Relaxed point defects in TeSe (P1)

Each is one defect in a periodic cell, named by the atoms that it adds and removes. Nearby atoms may have rearranged, and its site needn't be the most stable one. Unless it was free, the lattice is the bulk crystal's, which may come from another functional.

One interstitial Na atom (NaSe24Te24, atomic moments summing to 0.6 μB), relaxed in r2SCAN+rVV10:
49
Lattice="10.8462 -3.7906 0.0062 -1.976 -11.4612 0.0257 1.9919 3.6527 -10.9935" pbc="T T T"
Te 2.187 -3.865 -10.962
Te 10.799 -3.927 -10.959
Te 8.691 -0.141 -10.981
Te 0.161 -7.866 -10.943
Na 4.586 -5.757 -10.016
Se 7.081 -7.038 -9.189
Se 6.869 0.733 -9.157
Se 9.243 -10.737 -9.092
Se 2.394 -7.167 -9.132
Se 11.294 -6.873 -9.08
Se 9.108 -3.027 -9.1
Se 4.808 -2.899 -9.083
Se 2.553 0.7 -9.143
Te 6.944 -8.851 -7.318
Te 0.431 -4.958 -7.266
Te 9.056 -4.959 -7.298
Te 2.558 -1.16 -7.286
Te 6.893 -1.093 -7.275
Te 11.213 -1.124 -7.273
Te 2.61 -8.857 -7.24
Te 4.774 -4.763 -7.184
Te 8.745 -7.771 -5.358
Te 4.444 -7.701 -5.361
Te 10.877 -3.966 -5.357
Te 6.718 -11.518 -5.296
Te 0.194 -7.744 -5.307
Te 2.167 -3.858 -5.283
Te 6.681 -3.853 -5.267
Te 4.348 -0.154 -5.283
Se 0.611 -10.682 -3.483
Se 7.05 -6.779 -3.495
Se 2.802 -6.643 -3.51
Se 0.38 -3.004 -3.481
Se 9.204 -2.987 -3.482
Se 4.93 -2.933 -3.456
Se 5.017 -10.671 -3.423
Se 9.297 -10.592 -3.442
Se 2.462 -1.011 -1.93
Se 5.278 -12.417 -1.812
Se 9.424 -12.293 -1.779
Se 7.096 -8.443 -1.791
Se 2.959 -8.312 -1.822
Se 0.519 -4.707 -1.81
Se 9.186 -4.677 -1.794
Se 4.989 -4.64 -1.795
Te 2.487 -11.976 -0.387
Te 6.892 -11.498 0.001
Te 4.651 -7.421 0.009
Te 2.25 -3.816 -0.023

One interstitial Ni atom (NiSe24Te24, charge +2, atomic moments summing to 1.6 μB), loosely relaxed in r2SCAN+rVV10:
49
Lattice="10.8462 -3.7906 0.0062 -1.976 -11.4612 0.0257 1.9919 3.6527 -10.9935" pbc="T T T"
Te 0.064 -7.75 -10.959
Te 10.832 -3.984 -10.962
Te 4.296 -0.119 -10.977
Te 8.61 -0.147 -10.977
Te 8.661 -7.837 -10.947
Ni 4.032 -5.156 -10.643
Se 4.765 -3.333 -9.203
Se 9.208 -10.692 -9.098
Se 6.999 -6.969 -9.073
Se 11.26 -6.937 -9.067
Se 2.692 -6.812 -9.14
Se 9.101 -3.185 -9.132
Se 2.594 0.781 -9.149
Se 6.921 0.755 -9.133
Te 2.608 -1.112 -7.354
Te 9.126 -5.046 -7.279
Te 11.185 -1.153 -7.338
Te 6.859 -1.141 -7.336
Te 2.725 -8.787 -7.201
Te 6.983 -8.832 -7.207
Te 4.83 -5.091 -7.186
Te 0.487 -5.03 -7.237
Te 10.913 -3.913 -5.355
Te 4.395 -0.036 -5.405
Te 6.713 -11.635 -5.339
Te 0.125 -7.769 -5.338
Te 8.764 -7.759 -5.263
Te 4.438 -7.702 -5.252
Te 2.276 -3.918 -5.31
Te 6.589 -3.916 -5.31
Se 5.048 -10.698 -3.484
Se 9.234 -10.706 -3.499
Se 0.686 -10.544 -3.517
Se 2.7 -6.691 -3.481
Se 4.891 -2.96 -3.486
Se 9.197 -2.988 -3.498
Se 0.597 -2.897 -3.512
Se 7.095 -6.81 -3.428
Se 9.194 -12.477 -1.863
Se 2.904 -8.57 -1.922
Se 2.674 -0.791 -1.886
Se 5.021 -12.392 -1.779
Se 7.179 -8.548 -1.785
Se 9.257 -4.668 -1.797
Se 0.627 -4.576 -1.821
Se 4.931 -4.635 -1.801
Te -0.062 -7.493 -0.152
Te 2.362 -11.402 0.021
Te 4.609 -7.8 -0.028

One interstitial Ni atom (NiSe24Te24, charge +4), relaxed in r2SCAN+rVV10:
49
Lattice="10.8462 -3.7906 0.0062 -1.976 -11.4612 0.0257 1.9919 3.6527 -10.9935" pbc="T T T"
Te 2.126 3.561 -10.984
Te 1.935 -4.264 -10.779
Se 9.279 -10.804 -9.154
Se 2.73 -7.058 -9.154
Se 6.98 -6.943 -9.173
Se 2.619 0.722 -9.206
Se 6.976 0.674 -9.159
Se 11.154 -6.808 -9.1
Se 9.23 -3.153 -9.127
Se 4.408 -2.891 -8.831
Te 9.002 -5.126 -7.387
Te 2.679 -1.198 -7.367
Te 2.71 -8.93 -7.329
Te 6.987 -8.829 -7.286
Te 0.421 -4.96 -7.306
Te 6.973 -1.177 -7.315
Te 11.286 -1.117 -7.242
Te 4.603 -5.195 -7.134
Te 4.53 -7.754 -5.418
Te 6.47 -4.008 -5.356
Te 2.215 -3.777 -5.444
Te 6.752 -11.58 -5.333
Te 0.254 -7.683 -5.329
Te 8.72 -7.717 -5.33
Te 10.836 -4.057 -5.341
Te 4.564 -0.136 -5.307
Se 0.51 -2.397 -3.954
Se 2.858 -6.547 -3.659
Se 4.889 -2.942 -3.556
Se 0.816 -10.66 -3.529
Se 4.952 -10.731 -3.497
Se 9.408 -10.506 -3.461
Se 7.05 -6.761 -3.456
Se 9.164 -3.104 -3.41
Se 9.335 -12.269 -1.892
Se 4.954 -4.667 -1.868
Se 2.754 -0.887 -1.894
Se 5.047 -12.467 -1.82
Se 7.063 -8.46 -1.77
Se 9.264 -4.829 -1.793
Se 2.745 -8.017 -1.734
Se 0.73 -4.9 -1.682
Ni 1.891 -6.389 -0.164
Te 2.348 -3.856 -0.082
Te 2.451 -11.522 -0.027
Te 6.661 -11.491 -0.011
Te 8.866 -7.691 -0.013
Te 4.461 -7.213 0.007
Te 6.653 -3.841 -0.031

One interstitial Ni atom (NiSe24Te24), loosely relaxed in r2SCAN+rVV10:
49
Lattice="10.8462 -3.7906 0.0062 -1.976 -11.4612 0.0257 1.9919 3.6527 -10.9935" pbc="T T T"
Te 0.094 -7.76 -10.953
Te 8.696 -7.81 -10.962
Te 10.876 -3.951 -10.97
Te 4.285 -0.176 -10.973
Te 4.425 -7.654 -10.923
Ni 4.167 -4.823 -10.754
Se 9.129 -3.113 -9.15
Se 9.208 -10.708 -9.111
Se 7.029 -6.888 -9.103
Se 2.699 -6.762 -9.095
Se 4.734 -3.298 -9.093
Se 2.599 0.717 -9.127
Se 6.903 0.717 -9.147
Se 11.207 -6.893 -9.041
Te 2.679 -8.751 -7.293
Te 7.003 -8.774 -7.256
Te 9.096 -4.971 -7.3
Te 2.571 -1.165 -7.299
Te 6.862 -1.172 -7.325
Te 11.198 -1.157 -7.342
Te 4.781 -5.076 -7.172
Te 0.437 -4.993 -7.243
Te 4.377 -0.136 -5.362
Te 6.709 -11.619 -5.344
Te 0.154 -7.793 -5.346
Te 4.444 -7.788 -5.292
Te 8.782 -7.717 -5.3
Te 2.247 -3.931 -5.308
Te 6.565 -3.927 -5.297
Te 10.892 -3.914 -5.349
Se 0.667 -10.654 -3.501
Se 5.037 -10.696 -3.478
Se 9.244 -10.701 -3.527
Se 2.739 -6.854 -3.485
Se 4.858 -2.988 -3.465
Se 9.181 -2.971 -3.495
Se 0.588 -2.913 -3.476
Se 7.104 -6.786 -3.445
Se 2.863 -8.754 -1.968
Se 9.195 -12.448 -1.888
Se 5.029 -12.373 -1.767
Se 7.254 -8.508 -1.803
Se 4.897 -4.711 -1.802
Se 9.264 -4.655 -1.799
Se 0.609 -4.631 -1.815
Se 2.732 -0.806 -1.783
Te 4.546 -7.76 -0.07
Te -0.048 -7.543 -0.1
Te 6.587 -3.832 0.002

One interstitial Ni atom (NiSe24Te24, charge +1, atomic moments summing to 0.8 μB), loosely relaxed in r2SCAN+rVV10:
49
Lattice="10.8462 -3.7906 0.0062 -1.976 -11.4612 0.0257 1.9919 3.6527 -10.9935" pbc="T T T"
Te 0.054 -7.771 -10.959
Te 10.876 -3.981 -10.957
Te 4.291 -0.16 -10.966
Te 8.684 -7.82 -10.943
Te 4.327 -7.564 -10.843
Ni 4.233 -4.967 -10.829
Se 4.776 -3.302 -9.192
Se 9.194 -10.713 -9.098
Se 7.029 -6.922 -9.063
Se 9.122 -3.157 -9.148
Se 2.593 0.725 -9.126
Se 6.913 0.735 -9.15
Se 2.575 -6.861 -8.987
Se 11.24 -6.915 -9.043
Te 9.105 -5.009 -7.289
Te 2.597 -1.169 -7.31
Te 6.86 -1.158 -7.332
Te 11.188 -1.168 -7.335
Te 2.677 -8.824 -7.228
Te 6.992 -8.809 -7.231
Te 4.768 -5.06 -7.218
Te 0.437 -4.995 -7.234
Te 4.394 -0.115 -5.362
Te 6.716 -11.636 -5.341
Te 0.12 -7.788 -5.336
Te 4.462 -7.732 -5.304
Te 8.776 -7.736 -5.282
Te 2.255 -3.913 -5.303
Te 6.558 -3.914 -5.326
Te 10.89 -3.916 -5.344
Se 5.051 -10.692 -3.483
Se 9.236 -10.692 -3.505
Se 0.678 -10.601 -3.5
Se 2.743 -6.719 -3.532
Se 4.869 -2.959 -3.479
Se 9.162 -2.991 -3.5
Se 0.593 -2.904 -3.466
Se 7.098 -6.813 -3.433
Se 2.947 -8.627 -2.066
Se 9.185 -12.456 -1.876
Se 5.01 -12.347 -1.756
Se 7.235 -8.543 -1.796
Se 4.921 -4.671 -1.814
Se 9.241 -4.669 -1.801
Se 0.623 -4.622 -1.808
Se 2.703 -0.741 -1.788
Te 4.627 -7.779 -0.116
Te -0.038 -7.612 -0.102
Te 6.602 -3.82 0.004

One interstitial Ni atom (NiSe24Te24, charge +3, atomic moments summing to 0.8 μB), loosely relaxed in r2SCAN+rVV10:
49
Lattice="10.8462 -3.7906 0.0062 -1.976 -11.4612 0.0257 1.9919 3.6527 -10.9935" pbc="T T T"
Te 0.119 -7.837 -10.956
Te 6.554 -3.819 -10.944
Te 1.949 -4.284 -10.819
Se 2.541 0.714 -9.152
Se 9.258 -10.741 -9.143
Se 2.729 -7.024 -9.124
Se 6.994 -6.94 -9.146
Se 11.199 -6.827 -9.115
Se 4.791 -3.064 -9.073
Se 9.182 -3.143 -9.136
Se 6.957 0.717 -9.148
Te 9.057 -5.097 -7.365
Te 2.701 -8.903 -7.302
Te 6.999 -8.831 -7.28
Te 0.44 -4.964 -7.29
Te 2.641 -1.188 -7.326
Te 6.928 -1.138 -7.304
Te 11.249 -1.096 -7.259
Te 4.679 -5.18 -7.189
Te 4.51 -7.738 -5.399
Te 6.491 -3.998 -5.356
Te 10.936 -4.004 -5.354
Te 2.196 -3.766 -5.409
Te 6.682 -11.545 -5.295
Te 0.242 -7.705 -5.343
Te 8.716 -7.691 -5.331
Te 4.433 -0.129 -5.332
Se 0.506 -2.39 -3.948
Se 2.835 -6.612 -3.629
Se 4.946 -10.697 -3.454
Se 0.739 -10.629 -3.49
Se 9.393 -10.517 -3.48
Se 7.051 -6.743 -3.479
Se 9.192 -3.066 -3.456
Se 4.898 -2.982 -3.513
Se 9.294 -12.267 -1.9
Se 2.744 -0.866 -1.861
Se 5.032 -12.429 -1.794
Se 7.087 -8.474 -1.809
Se 2.788 -8.19 -1.804
Se 4.96 -4.669 -1.821
Se 9.257 -4.746 -1.786
Se 0.693 -4.917 -1.695
Ni 1.882 -6.439 -0.284
Te 2.443 -11.477 -0.009
Te 6.674 -11.478 0.004
Te 8.832 -7.688 -0.027
Te 2.263 -3.848 -0.031
Te 6.646 -3.82 -0.001

One interstitial P atom (PSe24Te24, charge -3), relaxed in r2SCAN+rVV10:
49
Lattice="10.8462 -3.7906 0.0062 -1.976 -11.4612 0.0257 1.9919 3.6527 -10.9935" pbc="T T T"
Te 8.892 -7.673 -10.959
Te 2.383 -3.87 -10.888
Te 11.071 -3.88 -10.839
Te 8.81 0.168 -10.706
Se 9.021 -3.293 -9.255
Se 4.682 -3.181 -9.265
Se 2.715 -7.028 -9.163
Se 6.865 -6.873 -9.216
Se 6.76 0.785 -9.157
Se 9.479 -10.41 -9.075
Se 2.589 0.795 -9.079
Se 11.359 -6.761 -9.035
Te 10.982 -0.96 -7.503
Te 8.912 -5.033 -7.375
Te 6.678 -1.138 -7.36
Te 2.552 -8.932 -7.299
Te 6.803 -8.692 -7.292
Te 0.545 -4.927 -7.289
Te 4.656 -4.831 -7.315
Te 2.456 -1.072 -7.333
Te -0.028 -7.878 -5.459
Te 10.774 -3.93 -5.512
Te 6.519 -11.551 -5.408
Te 8.708 -7.752 -5.372
Te 6.526 -3.867 -5.342
Te 2.272 -3.805 -5.324
Te 4.182 0.009 -5.316
Te 4.217 -7.765 -5.215
Se 0.313 -10.684 -3.557
Se 2.236 -7.036 -3.599
Se 0.385 -2.882 -3.569
Se 9.206 -10.6 -3.539
Se 9.115 -2.896 -3.545
Se 7.186 -6.843 -3.411
Se 5.065 -10.478 -3.335
Se 5.012 -2.856 -3.274
P 4.137 -4.659 -2.299
Se 2.187 -8.712 -1.9
Se 0.513 -4.552 -1.889
Se 2.506 -0.905 -1.896
Se 9.31 -12.175 -1.765
Se 7.491 -8.539 -1.752
Se 5.215 -12.264 -1.722
Se 9.23 -4.465 -1.746
Te 4.578 -8.419 -0.979
Se 5.644 -5.478 -0.796
Te 2.525 -3.805 -0.386
Te 2.373 -11.518 -0.064
Te -1.784 -11.307 0.012

One interstitial P atom (PSe24Te24, charge -1), relaxed in r2SCAN+rVV10:
49
Lattice="10.8462 -3.7906 0.0062 -1.976 -11.4612 0.0257 1.9919 3.6527 -10.9935" pbc="T T T"
Te 8.692 -7.679 -10.944
Te 10.845 -3.947 -10.942
Te 8.919 0.115 -10.779
Se 2.698 -6.931 -9.16
Se 4.767 -3.242 -9.21
Se 8.975 -3.214 -9.204
Se 2.481 0.75 -9.201
Se 6.907 0.768 -9.171
Se 9.412 -10.461 -9.07
Se 6.873 -6.917 -9.127
Se 11.342 -6.857 -9.135
Te 2.522 -8.913 -7.372
Te 2.5 -1.081 -7.42
Te 11.078 -0.975 -7.403
Te 6.909 -8.817 -7.274
Te 0.522 -4.981 -7.307
Te 8.973 -5.001 -7.319
Te 6.821 -1.088 -7.341
Te 4.703 -4.971 -7.203
Te 10.819 -3.864 -5.458
Te 4.268 0.026 -5.461
Te 0.063 -7.79 -5.366
Te 8.737 -7.781 -5.365
Te 6.639 -11.514 -5.347
Te 4.312 -7.88 -5.342
Te 2.182 -3.857 -5.321
Te 6.457 -3.829 -5.263
Se 0.515 -10.569 -3.57
Se 0.423 -2.847 -3.571
Se 4.954 -10.591 -3.484
Se 9.247 -10.591 -3.508
Se 2.557 -7.18 -3.482
Se 7.11 -6.893 -3.486
Se 9.169 -2.883 -3.525
Se 4.857 -2.661 -3.456
P 4.021 -4.458 -2.39
Se 0.506 -4.532 -1.897
Se 2.553 -0.811 -1.91
Se 5.075 -12.284 -1.757
Se 9.286 -12.291 -1.8
Se 2.555 -8.944 -1.832
Se 7.191 -8.59 -1.806
Se 9.281 -4.507 -1.782
Se 5.682 -5.283 -1.135
Te 2.477 -3.716 -0.398
Te 4.264 -8.043 -0.059
Te 2.338 -11.509 -0.02
Te -1.785 -11.328 0.015
Te 0.141 -7.629 -0.009

One interstitial P atom (PSe24Te24, charge +1), loosely relaxed in r2SCAN+rVV10:
49
Lattice="10.8462 -3.7906 0.0062 -1.976 -11.4612 0.0257 1.9919 3.6527 -10.9935" pbc="T T T"
Te 4.505 -7.794 -10.952
Te 0.185 -7.802 -10.927
Te 8.761 -7.806 -10.943
Te 6.571 -4.044 -10.928
Te 2.213 -3.887 -10.915
Te 4.466 -0.317 -10.904
Te 8.714 -0.147 -10.935
Se 2.636 0.575 -9.204
Se 9.299 -10.728 -9.111
Se 7.069 -6.952 -9.081
Se 2.776 -6.923 -9.117
Se 4.767 -3.178 -9.092
Se 9.089 -3.14 -9.052
Se 7.024 0.776 -9.094
Se 11.24 -6.776 -9
Te 11.248 -1.211 -7.37
Te 2.711 -8.853 -7.297
Te 7.045 -8.87 -7.281
Te 2.598 -1.186 -7.27
Te 6.826 -1.165 -7.349
Te 4.757 -5.048 -7.225
Te 9.112 -5.028 -7.231
Te 0.472 -4.869 -7.228
Te 0.216 -7.861 -5.397
Te 6.71 -11.692 -5.346
Te 4.524 -7.845 -5.342
Te 8.702 -7.746 -5.287
Te 6.561 -3.93 -5.318
Te 10.987 -3.861 -5.34
Te 4.428 -0.107 -5.348
Te 2.218 -3.838 -5.215
Se 9.17 -10.943 -3.585
Se 0.566 -2.606 -3.576
Se 5.079 -10.707 -3.48
Se 0.742 -10.602 -3.452
Se 9.254 -2.939 -3.461
Se 2.852 -6.908 -3.425
Se 6.992 -6.767 -3.445
Se 4.929 -2.992 -3.423
Se -0.361 -4.539 -2.387
Se 5.091 -12.38 -1.753
Se 9.341 -12.432 -1.81
Se 2.978 -8.656 -1.774
Se 7.034 -8.477 -1.769
Se 5.022 -4.694 -1.754
Se 9.296 -4.614 -1.773
Se 2.8 -0.833 -1.793
P 1.328 -5.646 -1.388
Te 8.751 -7.562 0.012

One interstitial P atom (PSe24Te24, charge +3), relaxed in r2SCAN+rVV10:
49
Lattice="10.8462 -3.7906 0.0062 -1.976 -11.4612 0.0257 1.9919 3.6527 -10.9935" pbc="T T T"
Te 6.474 -4.09 -10.962
Te 4.419 -0.148 -10.967
Te 10.712 -3.882 -10.947
Te 1.978 -4.151 -10.795
Se 9.157 -10.571 -9.165
Se 4.722 -3.215 -9.162
Se 2.685 0.729 -9.165
Se 2.739 -7.024 -9.119
Se 6.98 -6.93 -9.131
Se 9.03 -3.09 -9.099
Se 6.818 0.672 -9.146
Se 11.112 -6.82 -9.04
Te 2.602 -1.167 -7.356
Te 11.318 -1.027 -7.405
Te 2.772 -8.947 -7.292
Te 7.015 -8.843 -7.276
Te 4.704 -5.065 -7.271
Te 8.997 -5.036 -7.332
Te 0.39 -4.918 -7.271
Te 6.819 -1.242 -7.319
Te 0.498 -7.926 -5.571
Te 4.645 -7.855 -5.363
Te 10.949 -3.935 -5.447
Te 2.185 -3.758 -5.408
Te 6.623 -11.641 -5.339
Te 8.727 -7.68 -5.326
Te 6.482 -3.928 -5.342
Te 4.383 -0.156 -5.345
Se 0.464 -2.338 -3.96
Se 5.011 -10.721 -3.488
Se 0.692 -10.647 -3.498
Se 7.019 -6.749 -3.466
Se 9.201 -2.97 -3.519
Se 4.846 -2.931 -3.5
Se 2.811 -7.069 -3.444
Se 9.677 -10.699 -3.301
P 0.679 -6.466 -2.099
Se 4.997 -12.456 -1.79
Se 2.93 -8.83 -1.75
Se 7.126 -8.458 -1.796
Se 4.896 -4.655 -1.829
Se 9.18 -4.627 -1.835
Se 0.523 -4.234 -1.805
Se 2.691 -0.887 -1.838
Se 9.288 -12.788 -1.565
Te 2.436 -11.528 0.007
Te 6.652 -11.514 0.013
Te -1.924 -11.341 -0.01
Te 6.57 -3.822 -0.024

One interstitial P atom (PSe24Te24, charge -2, atomic moments summing to 0.6 μB), loosely relaxed in r2SCAN+rVV10:
49
Lattice="10.8462 -3.7906 0.0062 -1.976 -11.4612 0.0257 1.9919 3.6527 -10.9935" pbc="T T T"
Te 8.849 -7.855 -10.956
Te 4.209 0.214 -10.968
Te 2.629 -3.511 -10.788
Se 8.929 -3.169 -9.286
Se 6.982 -7.026 -9.173
Se 2.762 -6.925 -9.162
Se 9.152 -10.676 -9.138
Se 11.087 -6.94 -9.074
Se 6.849 0.783 -9.129
Se 2.375 0.942 -9.094
Se 4.646 -2.653 -8.906
Te 2.676 -8.841 -7.357
Te 8.924 -4.889 -7.357
Te 7.029 -8.838 -7.258
Te 0.448 -4.986 -7.302
Te 6.801 -1.136 -7.253
Te 11.083 -1.114 -7.344
Te 2.277 -0.974 -7.334
Te 4.768 -5.095 -7.126
Te 0.187 -7.877 -5.387
Te 8.846 -7.723 -5.363
Te 2.309 -3.914 -5.379
Te 10.736 -3.797 -5.373
Te 4.192 -0.088 -5.409
Te 6.76 -11.599 -5.301
Te 4.485 -7.975 -5.304
Te 6.539 -3.882 -5.341
Se 0.441 -10.693 -3.553
Se 0.529 -2.869 -3.593
Se 4.829 -2.82 -3.553
Se 4.975 -10.743 -3.512
Se 9.495 -10.598 -3.457
Se 2.682 -7.271 -3.496
Se 7.1 -6.906 -3.461
Se 9.158 -2.791 -3.455
Se 2.583 -9.224 -1.996
Se 7.561 -8.64 -1.9
Se 2.528 -0.963 -1.854
Se 5.068 -12.416 -1.771
Se 9.184 -4.559 -1.814
Se 0.652 -4.471 -1.83
Se 4.724 -4.473 -1.802
Se -1.166 -8.288 -1.639
Te 4.535 -8.407 -0.456
Te 2.388 -11.581 -0.082
P 3.227 -6.395 -0.078
Te -1.959 -11.407 0.023
Te 8.9 -7.554 -0.014
Te 6.516 -3.761 -0.008

One interstitial P atom (PSe24Te24, atomic moments summing to 0.6 μB), loosely relaxed in r2SCAN+rVV10:
49
Lattice="10.8462 -3.7906 0.0062 -1.976 -11.4612 0.0257 1.9919 3.6527 -10.9935" pbc="T T T"
Te 8.687 -7.72 -10.968
Te 8.91 0.129 -10.837
Se 2.689 -6.902 -9.154
Se 11.312 -6.87 -9.157
Se 4.756 -3.246 -9.185
Se 8.986 -3.198 -9.197
Se 2.476 0.788 -9.188
Se 6.905 0.758 -9.201
Se 9.381 -10.534 -9.063
Se 6.902 -6.917 -9.139
Te 2.577 -8.872 -7.358
Te 2.518 -1.071 -7.406
Te 6.828 -1.103 -7.365
Te 11.117 -1.047 -7.37
Te 6.933 -8.838 -7.306
Te 0.497 -4.967 -7.313
Te 8.97 -4.982 -7.3
Te 4.712 -4.995 -7.207
Te 4.301 0.032 -5.455
Te 6.642 -11.531 -5.364
Te 4.393 -7.87 -5.36
Te 0.1 -7.771 -5.353
Te 8.747 -7.808 -5.376
Te 10.822 -3.846 -5.43
Te 6.468 -3.879 -5.263
Te 2.174 -3.846 -5.331
Se 0.557 -10.551 -3.561
Se 0.423 -2.847 -3.553
Se 4.952 -10.591 -3.51
Se 9.26 -10.619 -3.507
Se 2.666 -7.093 -3.477
Se 7.105 -6.932 -3.507
Se 9.169 -2.87 -3.514
Se 4.782 -2.697 -3.513
P 3.95 -4.402 -2.309
Se 0.489 -4.541 -1.883
Se 2.564 -0.791 -1.902
Se 5.046 -12.288 -1.794
Se 9.285 -12.317 -1.799
Se 2.622 -8.869 -1.833
Se 7.141 -8.645 -1.829
Se 9.258 -4.497 -1.779
Se 5.676 -5.28 -1.217
Te 2.325 -3.73 -0.211
Te 2.345 -11.482 -0.019
Te -1.793 -11.336 0.026
Te 4.297 -7.996 -0.002
Te 0.14 -7.615 -0.031
Te 8.78 -7.629 -0.005

One interstitial P atom (PSe24Te24, charge +2, atomic moments summing to 0.6 μB), loosely relaxed in r2SCAN+rVV10:
49
Lattice="10.8462 -3.7906 0.0062 -1.976 -11.4612 0.0257 1.9919 3.6527 -10.9935" pbc="T T T"
Te 6.489 -4.072 -10.974
Te 10.714 -3.855 -10.955
Te 4.402 -0.136 -10.967
Te 1.982 -4.247 -10.782
Se 9.168 -10.687 -9.166
Se 4.748 -3.221 -9.164
Se 6.818 0.675 -9.16
Se 2.669 0.76 -9.17
Se 2.728 -7.032 -9.116
Se 7.008 -6.945 -9.132
Se 9.018 -3.031 -9.122
Se 11.14 -6.876 -9.048
Te 2.57 -1.15 -7.352
Te 2.773 -8.939 -7.278
Te 7.056 -8.856 -7.298
Te 4.741 -5.08 -7.285
Te 0.386 -4.973 -7.256
Te 9.048 -4.948 -7.336
Te 6.812 -1.234 -7.325
Te 11.283 -1.17 -7.314
Te 0.462 -7.939 -5.514
Te 10.957 -3.811 -5.468
Te 4.644 -7.825 -5.357
Te 6.498 -3.93 -5.359
Te 2.144 -3.764 -5.369
Te 6.61 -11.625 -5.343
Te 8.764 -7.664 -5.349
Te 4.352 -0.149 -5.346
Se 0.472 -2.425 -3.919
Se 4.997 -10.686 -3.503
Se 0.686 -10.642 -3.491
Se 2.797 -7.039 -3.456
Se 7.04 -6.746 -3.49
Se 4.85 -2.938 -3.515
Se 9.205 -2.918 -3.541
Se 9.69 -10.665 -3.311
P 0.656 -6.434 -2.065
Se 9.171 -4.624 -1.888
Se 5.002 -12.42 -1.801
Se 2.939 -8.794 -1.766
Se 7.149 -8.45 -1.812
Se 4.893 -4.656 -1.845
Se 0.466 -4.235 -1.77
Se 2.702 -0.901 -1.839
Se 9.292 -12.81 -1.519
Te 8.878 -15.205 0.021
Te 2.432 -11.53 -0.002
Te 6.671 -11.516 0.004
Te 6.572 -3.811 -0.04
